Relaxed structures from a DFT study of the etch step (*Si)2(*SiBr)SiBr → the surface without it + SiBr2(g) (SiBr2 leaving, with its neighbour's Br; once the site has reacted with 1 Br2) on bare Si(100), with buckled dimers (p(2×2))

They can include metastable forms and reference structures, such as a clean host or a free molecule. Learned potentials proposed many of the starting structures, and made any amorphous part.

A slab (H16Si56), relaxed in r2SCAN+rVV10 with the first 32 atoms held:
72
Lattice="10.8715 0 0 0 10.8715 0 0 0 25" pbc="T T F"
H 0.814 0.797 6.007
H 6.227 0.815 6
H 1.92 1.904 6.007
H 7.338 1.927 6
H 3.515 3.532 6.007
H 8.969 3.509 6
H 4.622 4.638 6.007
H 10.08 4.62 6
H 6.25 6.233 6.007
H 0.791 6.251 6
H 7.356 7.339 6.007
H 1.903 7.362 6
H 3.533 8.945 6
H 8.951 8.968 6.007
H 4.644 10.056 6
H 10.057 10.074 6.007
Si 0 0 6.928
Si 5.436 0 6.928
Si 2.718 2.718 6.928
Si 8.154 2.718 6.928
Si 0 5.436 6.928
Si 5.436 5.436 6.928
Si 2.718 8.154 6.928
Si 8.154 8.154 6.928
Si 4.077 1.359 8.287
Si 9.513 1.359 8.287
Si 1.359 4.077 8.287
Si 6.795 4.077 8.287
Si 4.077 6.795 8.287
Si 9.513 6.795 8.287
Si 1.359 9.513 8.287
Si 6.795 9.513 8.287
Si 8.144 0.009 9.645
Si 5.483 2.67 9.642
Si 10.824 2.766 9.642
Si 2.709 5.445 9.645
Si 8.163 5.427 9.646
Si 0.048 8.106 9.642
Si 5.388 8.201 9.642
Si 2.727 10.862 9.645
Si 1.335 1.384 10.899
Si 4.101 4.052 10.899
Si 6.771 6.819 10.901
Si 9.538 9.489 10.9
Si 6.818 1.337 11.101
Si 9.49 4.099 11.101
Si 1.38 6.771 11.101
Si 4.055 9.535 11.101
Si 0.002 0 12.225
Si 2.718 2.718 12.225
Si 5.435 5.435 12.226
Si 8.154 8.155 12.227
Si 5.434 0.001 12.508
Si 8.154 2.717 12.51
Si 0.001 5.435 12.509
Si 2.717 8.154 12.507
Si 9.665 1.36 13.759
Si 4.077 1.512 13.761
Si 1.358 3.923 13.76
Si 6.642 4.074 13.76
Si 4.226 6.794 13.761
Si 9.514 6.945 13.761
Si 6.794 9.363 13.761
Si 1.208 9.513 13.761
Si 2.017 0.701 14.498
Si 3.418 4.734 14.495
Si 7.453 6.135 14.488
Si 8.855 10.171 14.491
Si 0.444 2.273 15.22
Si 4.991 3.162 15.22
Si 5.883 7.705 15.212
Si 10.426 8.6 15.216

A slab (Br2H16Si56), relaxed in r2SCAN+rVV10 with the first 32 atoms held:
74
Lattice="10.8715 0 0 0 10.8715 0 0 0 25" pbc="T T F"
H 0.814 0.797 6.007
H 6.227 0.815 6
H 1.92 1.904 6.007
H 7.338 1.927 6
H 3.515 3.532 6.007
H 8.969 3.509 6
H 4.622 4.638 6.007
H 10.08 4.62 6
H 6.25 6.233 6.007
H 0.791 6.251 6
H 7.356 7.339 6.007
H 1.903 7.362 6
H 3.533 8.945 6
H 8.951 8.968 6.007
H 4.644 10.056 6
H 10.057 10.074 6.007
Si 0 0 6.928
Si 5.436 0 6.928
Si 2.718 2.718 6.928
Si 8.154 2.718 6.928
Si 0 5.436 6.928
Si 5.436 5.436 6.928
Si 2.718 8.154 6.928
Si 8.154 8.154 6.928
Si 4.077 1.359 8.287
Si 9.513 1.359 8.287
Si 1.359 4.077 8.287
Si 6.795 4.077 8.287
Si 4.077 6.795 8.287
Si 9.513 6.795 8.287
Si 1.359 9.513 8.287
Si 6.795 9.513 8.287
Si 8.145 0.005 9.647
Si 5.473 2.68 9.643
Si 10.849 2.755 9.643
Si 8.165 5.419 9.642
Si 2.693 5.463 9.642
Si 0.038 8.117 9.648
Si 5.397 8.18 9.641
Si 2.732 10.861 9.645
Si 1.35 1.368 10.927
Si 4.075 4.064 10.891
Si 6.778 6.797 10.918
Si 9.534 9.499 10.924
Si 6.812 1.342 11.088
Si 9.512 4.099 11.075
Si 1.37 6.791 11.11
Si 4.055 9.514 11.077
Si 2.699 2.772 12.246
Si 5.368 5.457 12.236
Si 8.142 8.156 12.247
Si 0 10.87 12.256
Si 8.211 2.685 12.465
Si 10.865 5.43 12.504
Si 2.702 8.189 12.514
Si 5.448 10.84 12.469
Si 3.956 1.337 13.697
Si 6.792 4.129 13.696
Si 9.707 1.394 13.791
Si 1.337 3.935 13.771
Si 4.185 6.813 13.757
Si 9.524 6.944 13.767
Si 6.791 9.37 13.769
Si 1.241 9.595 13.767
Si 4.771 3.348 14.453
Si 7.426 6.236 14.488
Si 8.851 10.216 14.476
Si 3.121 5.024 14.856
Si 2.097 0.587 14.954
Si 10.421 8.645 15.136
Si 5.823 7.747 15.218
Si 0.43 2.331 15.293
Br 2.937 10.75 16.928
Br 2.827 5.347 17.048

A slab (Br2H16Si56), relaxed in r2SCAN+rVV10 with the first 32 atoms held:
74
Lattice="10.8715 0 0 0 10.8715 0 0 0 25" pbc="T T F"
H 0.814 0.797 6.007
H 6.227 0.815 6
H 1.92 1.904 6.007
H 7.338 1.927 6
H 3.515 3.532 6.007
H 8.969 3.509 6
H 4.622 4.638 6.007
H 10.08 4.62 6
H 6.25 6.233 6.007
H 0.791 6.251 6
H 7.356 7.339 6.007
H 1.903 7.362 6
H 3.533 8.945 6
H 8.951 8.968 6.007
H 4.644 10.056 6
H 10.057 10.074 6.007
Si 0 0 6.928
Si 5.436 0 6.928
Si 2.718 2.718 6.928
Si 8.154 2.718 6.928
Si 0 5.436 6.928
Si 5.436 5.436 6.928
Si 2.718 8.154 6.928
Si 8.154 8.154 6.928
Si 4.077 1.359 8.287
Si 9.513 1.359 8.287
Si 1.359 4.077 8.287
Si 6.795 4.077 8.287
Si 4.077 6.795 8.287
Si 9.513 6.795 8.287
Si 1.359 9.513 8.287
Si 6.795 9.513 8.287
Si 8.144 0.01 9.646
Si 5.477 2.681 9.645
Si 10.827 2.763 9.643
Si 2.708 5.446 9.646
Si 8.174 5.416 9.64
Si 0.036 8.112 9.645
Si 5.392 8.197 9.638
Si 2.725 10.865 9.647
Si 1.333 1.384 10.908
Si 4.097 4.063 10.917
Si 6.78 6.809 10.881
Si 9.526 9.493 10.917
Si 6.819 1.348 11.092
Si 9.498 4.091 11.107
Si 1.369 6.77 11.092
Si 4.058 9.531 11.093
Si 0.001 0 12.242
Si 2.718 2.716 12.242
Si 5.475 5.424 12.217
Si 8.165 8.116 12.218
Si 5.429 0.016 12.488
Si 8.155 2.713 12.516
Si 0.005 5.434 12.516
Si 2.702 8.16 12.489
Si 4.169 6.741 13.704
Si 9.48 6.917 13.75
Si 6.847 9.42 13.705
Si 9.67 1.365 13.781
Si 4.079 1.504 13.771
Si 1.352 3.919 13.781
Si 6.672 4.108 13.751
Si 1.212 9.509 13.771
Si 2.024 0.693 14.509
Si 3.432 4.674 14.497
Si 8.914 10.157 14.499
Si 7.698 5.891 14.903
Si 5.988 7.599 14.928
Si 0.451 2.265 15.235
Si 5.034 3.15 15.198
Si 10.438 8.555 15.198
Br 8.249 5.339 17.001
Br 5.389 8.196 17
